Relaxed structures: C2/m Sb2AsS2(20-1) on Amm2 BaTiO3(010)

2 cells of Sb2AsS2(20-1) on 4 of BaTiO3(010), with [010] along [100]; the film is strained by +0.7% and −0.6% in the plane and +0.0% along its normal. The learned potential PET-MAD placed the film on the substrate, for up to three pairs of terminations. DFT then relaxed up to 6 Å on each side of the interface, with the rest of the substrate held and the rest of the film rigid, and the same atoms of each slab alone.

The interface (20 As, 28 Ba, 84 O, 40 S, 40 Sb and 28 Ti atoms), relaxed in r2SCAN+rVV10:
240
Lattice="3.9716 0 0 0 22.733 0 0 0 60.48" pbc="T T F"
O 1.984 1.417 7.248
O 1.984 7.101 7.248
O 1.984 12.784 7.248
O 1.984 18.467 7.248
Ba 0.003 0.006 8.307
Ba 0.003 5.689 8.307
Ba 0.003 11.373 8.307
Ba 0.003 17.056 8.307
O 3.967 3.015 8.405
O 3.967 8.698 8.405
O 3.967 14.382 8.405
O 3.967 20.065 8.405
Ti 1.995 2.628 8.491
Ti 1.995 8.311 8.491
Ti 1.995 13.994 8.491
Ti 1.995 19.678 8.491
O 1.982 4.432 9.791
O 1.982 10.115 9.791
O 1.982 15.799 9.791
O 1.982 21.482 9.791
O 1.986 1.513 9.911
O 1.986 7.196 9.911
O 1.986 12.879 9.911
O 1.986 18.563 9.911
O 3.968 0.065 11.24
Ti 1.992 5.599 11.237
O 3.968 5.748 11.24
Ti 1.992 11.283 11.237
O 3.968 11.431 11.24
Ti 1.992 16.966 11.237
O 3.968 17.115 11.24
Ti 1.992 22.649 11.237
Ba 0.003 2.854 11.29
Ba 0.003 8.537 11.29
Ba 0.003 14.221 11.29
Ba 0.003 19.904 11.29
O 1.986 1.513 12.701
O 1.986 4.354 12.654
O 1.986 7.196 12.701
O 1.986 10.038 12.654
O 1.986 12.879 12.701
O 1.986 15.721 12.654
O 1.986 18.563 12.701
O 1.986 21.404 12.654
Ba 0 0.007 14.094
Ti 1.986 2.783 14.094
O 0 2.919 14.094
Ba 0 5.691 14.094
Ti 1.986 8.466 14.094
O 0 8.603 14.094
Ba 0 11.374 14.094
Ti 1.986 14.149 14.094
O 0 14.286 14.094
Ba 0 17.057 14.094
Ti 1.986 19.833 14.094
O 0 19.969 14.094
O 1.986 1.513 15.488
O 1.986 4.354 15.535
O 1.986 7.196 15.488
O 1.986 10.038 15.535
O 1.986 12.879 15.488
O 1.986 15.721 15.535
O 1.986 18.563 15.488
O 1.986 21.404 15.535
O 0 0.078 16.929
Ba 0 2.849 16.929
Ti 1.986 5.625 16.929
O 0 5.761 16.929
Ba 0 8.532 16.929
Ti 1.986 11.308 16.929
O 0 11.444 16.929
Ba 0 14.216 16.929
Ti 1.986 16.991 16.929
O 0 17.128 16.929
Ba 0 19.899 16.929
Ti 1.986 22.674 16.929
O 1.986 4.354 18.323
O 1.986 10.038 18.323
O 1.986 15.721 18.323
O 1.986 21.404 18.323
O 1.986 1.513 18.369
O 1.986 7.196 18.369
O 1.986 12.879 18.369
O 1.986 18.563 18.369
Ba 0 0.007 19.763
Ti 1.986 2.783 19.763
O 0 2.919 19.763
Ba 0 5.691 19.763
Ti 1.986 8.466 19.763
O 0 8.603 19.763
Ba 0 11.374 19.763
Ti 1.986 14.149 19.763
O 0 14.286 19.763
Ba 0 17.057 19.763
Ti 1.986 19.833 19.763
O 0 19.969 19.763
O 1.99 1.522 21.137
O 1.996 7.193 21.141
O 1.992 12.88 21.13
O 1.99 18.582 21.13
O 1.995 10.025 21.235
O 1.992 21.41 21.243
O 1.999 4.35 21.252
O 1.994 15.713 21.252
Ba 3.958 2.886 22.533
O 0.032 0.091 22.624
Ti 1.915 5.644 22.635
O 0.052 5.762 22.623
Ba 3.962 8.572 22.553
Ti 1.917 11.319 22.629
O 0.04 11.443 22.607
Ba 3.96 14.251 22.563
O 0.036 17.131 22.618
Ba 3.963 19.909 22.557
Ti 1.927 22.669 22.622
Ti 1.915 16.982 22.664
O 1.998 1.562 23.915
O 2.003 7.232 23.915
O 1.997 12.922 23.891
O 1.999 18.62 23.895
O 2.029 4.491 24.137
O 2.004 10.154 24.099
O 1.991 15.846 24.132
O 1.997 21.533 24.109
Ti 1.945 2.76 25.24
O 0.049 3.037 25.34
Ti 1.979 8.4 25.281
Ti 1.984 14.045 25.303
Ti 1.987 19.728 25.296
O 0.021 8.7 25.368
O 3.971 14.367 25.411
O 0.008 20.085 25.405
Ba 3.971 0.054 25.592
Ba 0.018 5.742 25.734
Ba 3.968 11.367 25.674
Ba 3.967 17.028 25.822
O 2.035 1.576 26.59
O 2.022 7.24 26.601
O 1.979 12.825 26.552
O 1.987 18.512 26.568
S 1.863 10.113 28.723
Sb 3.891 13.102 28.76
Sb 1.895 1.567 28.888
As 3.873 3.433 28.916
Sb 3.546 8.033 28.866
As 1.91 14.911 28.87
Sb 1.906 19.629 29.038
S 3.871 21.647 28.976
S 3.885 17.779 29.189
S 1.806 6.217 29.283
S 3.841 12.355 31.095
Sb 1.735 10.449 31.184
As 3.879 3.777 31.332
S 3.811 8.514 31.266
As 1.907 15.27 31.279
S 1.886 1.014 31.425
S 1.896 19.891 31.46
Sb 3.841 21.95 31.458
Sb 3.891 17.067 31.581
Sb 1.89 5.569 31.681
Sb 3.88 1.793 34.142
Sb 1.894 13.159 34.142
As 1.893 3.597 34.397
Sb 1.891 8.284 34.412
S 3.877 10.279 34.388
As 3.879 14.963 34.397
Sb 3.877 19.651 34.412
S 1.891 21.646 34.388
S 3.879 6.47 34.677
S 1.893 17.836 34.677
S 3.877 1.097 36.545
S 1.892 12.463 36.545
As 1.893 3.955 36.818
S 1.889 8.645 36.828
Sb 3.877 10.644 36.806
As 3.879 15.322 36.818
S 3.875 20.012 36.828
Sb 1.892 22.01 36.806
Sb 3.88 5.757 37.073
Sb 1.895 17.123 37.073
Sb 1.894 1.905 39.577
Sb 3.88 13.271 39.577
As 3.879 3.709 39.831
Sb 3.877 8.396 39.846
S 1.891 10.391 39.822
As 1.893 15.075 39.831
Sb 1.891 19.763 39.846
S 3.877 21.758 39.822
S 1.893 6.582 40.112
S 3.879 17.948 40.112
S 1.892 1.209 41.98
S 3.877 12.575 41.98
Sb 1.892 10.756 42.241
Sb 3.877 22.122 42.241
As 3.879 4.067 42.253
S 3.875 8.757 42.263
As 1.893 15.434 42.253
S 1.889 20.123 42.263
Sb 1.895 5.868 42.508
Sb 3.88 17.235 42.508
Sb 3.88 2.017 45.011
Sb 1.894 13.383 45.011
As 1.893 3.821 45.266
Sb 1.891 8.508 45.281
S 3.877 10.503 45.257
As 3.879 15.187 45.266
Sb 3.877 19.875 45.281
S 1.891 21.869 45.257
S 3.879 6.694 45.547
S 1.893 18.06 45.547
S 3.877 1.32 47.414
S 1.892 12.687 47.414
As 1.893 4.179 47.688
S 1.889 8.869 47.697
Sb 3.877 10.867 47.675
As 3.879 15.545 47.688
S 3.875 20.235 47.697
Sb 1.892 22.234 47.675
Sb 3.88 5.98 47.942
Sb 1.895 17.347 47.942
Sb 1.885 2.125 50.478
Sb 3.871 13.491 50.478
As 3.868 3.932 50.715
Sb 3.875 8.66 50.701
S 1.895 10.642 50.68
As 1.882 15.298 50.715
Sb 1.889 20.026 50.701
S 3.88 22.009 50.68
S 1.895 6.815 50.942
S 3.881 18.182 50.942
S 1.889 1.411 52.86
S 3.875 12.778 52.86
As 3.873 4.298 53.112
S 3.874 8.96 53.112
Sb 1.89 10.945 53.1
As 1.887 15.664 53.112
S 1.888 20.326 53.112
Sb 3.875 22.311 53.1
Sb 1.89 6.105 53.296
Sb 3.876 17.471 53.296

The strained slab of C2/m Sb2AsS2(20-1) alone (20 As, 40 S and 40 Sb atoms), relaxed in r2SCAN+rVV10:
100
Lattice="3.9716 0 0 0 22.733 0 0 0 38.4" pbc="T T F"
Sb 1.897 1.662 6.927
Sb 3.883 13.029 6.928
As 3.883 3.478 7.119
Sb 3.883 8.155 7.13
S 1.897 10.137 7.117
As 1.897 14.845 7.12
Sb 1.897 19.522 7.132
S 3.883 21.504 7.117
S 1.897 6.324 7.399
S 3.883 17.691 7.4
S 1.898 0.937 9.279
S 3.884 12.303 9.28
As 3.883 3.794 9.531
S 3.884 8.476 9.538
Sb 1.897 10.452 9.527
As 1.897 15.161 9.533
S 1.899 19.842 9.539
Sb 3.883 21.819 9.527
Sb 1.897 5.601 9.788
Sb 3.883 16.968 9.789
Sb 3.888 1.757 12.301
Sb 1.902 13.123 12.301
S 3.885 10.243 12.546
S 1.899 21.61 12.546
As 1.901 3.561 12.555
Sb 1.899 8.249 12.57
As 3.886 14.927 12.555
Sb 3.885 19.615 12.57
S 3.887 6.434 12.836
S 1.901 17.8 12.836
S 3.885 1.061 14.704
S 1.899 12.427 14.704
As 1.901 3.919 14.977
S 1.897 8.609 14.987
Sb 3.885 10.608 14.964
As 3.887 15.286 14.977
S 3.883 19.976 14.987
Sb 1.899 21.974 14.964
Sb 3.888 5.721 15.232
Sb 1.902 17.087 15.232
Sb 1.902 1.869 17.735
Sb 3.888 13.235 17.735
As 3.886 3.673 17.99
Sb 3.885 8.361 18.005
S 1.899 10.355 17.981
As 1.901 15.039 17.99
Sb 1.899 19.727 18.005
S 3.885 21.722 17.981
S 1.901 6.546 18.27
S 3.887 17.912 18.27
S 1.899 1.173 20.138
S 3.885 12.539 20.138
As 3.887 4.031 20.412
S 3.883 8.721 20.421
Sb 1.899 10.72 20.399
As 1.901 15.398 20.412
S 1.897 20.088 20.421
Sb 3.885 22.086 20.399
Sb 1.902 5.832 20.666
Sb 3.888 17.199 20.666
Sb 3.888 1.981 23.17
Sb 1.902 13.347 23.17
As 1.901 3.785 23.424
Sb 1.899 8.472 23.439
S 3.885 10.467 23.415
As 3.886 15.151 23.424
Sb 3.885 19.839 23.439
S 1.899 21.834 23.415
S 3.887 6.658 23.705
S 1.901 18.024 23.705
S 3.885 1.284 25.573
S 1.899 12.651 25.573
As 1.901 4.143 25.846
Sb 3.885 10.832 25.834
As 3.887 15.509 25.846
Sb 1.899 22.198 25.834
S 1.897 8.833 25.856
S 3.883 20.199 25.856
Sb 3.888 5.944 26.101
Sb 1.902 17.311 26.101
Sb 1.893 2.089 28.636
Sb 3.879 13.455 28.636
S 1.902 10.607 28.838
S 3.888 21.973 28.838
As 3.876 3.896 28.874
Sb 3.883 8.624 28.859
As 1.89 15.262 28.874
Sb 1.897 19.99 28.859
S 1.903 6.779 29.101
S 3.889 18.146 29.101
S 1.897 1.375 31.018
S 3.883 12.742 31.018
As 3.881 4.262 31.27
S 3.882 8.924 31.27
Sb 1.897 10.909 31.258
As 1.895 15.629 31.27
S 1.896 20.29 31.27
Sb 3.883 22.275 31.258
Sb 1.898 6.069 31.455
Sb 3.884 17.436 31.455
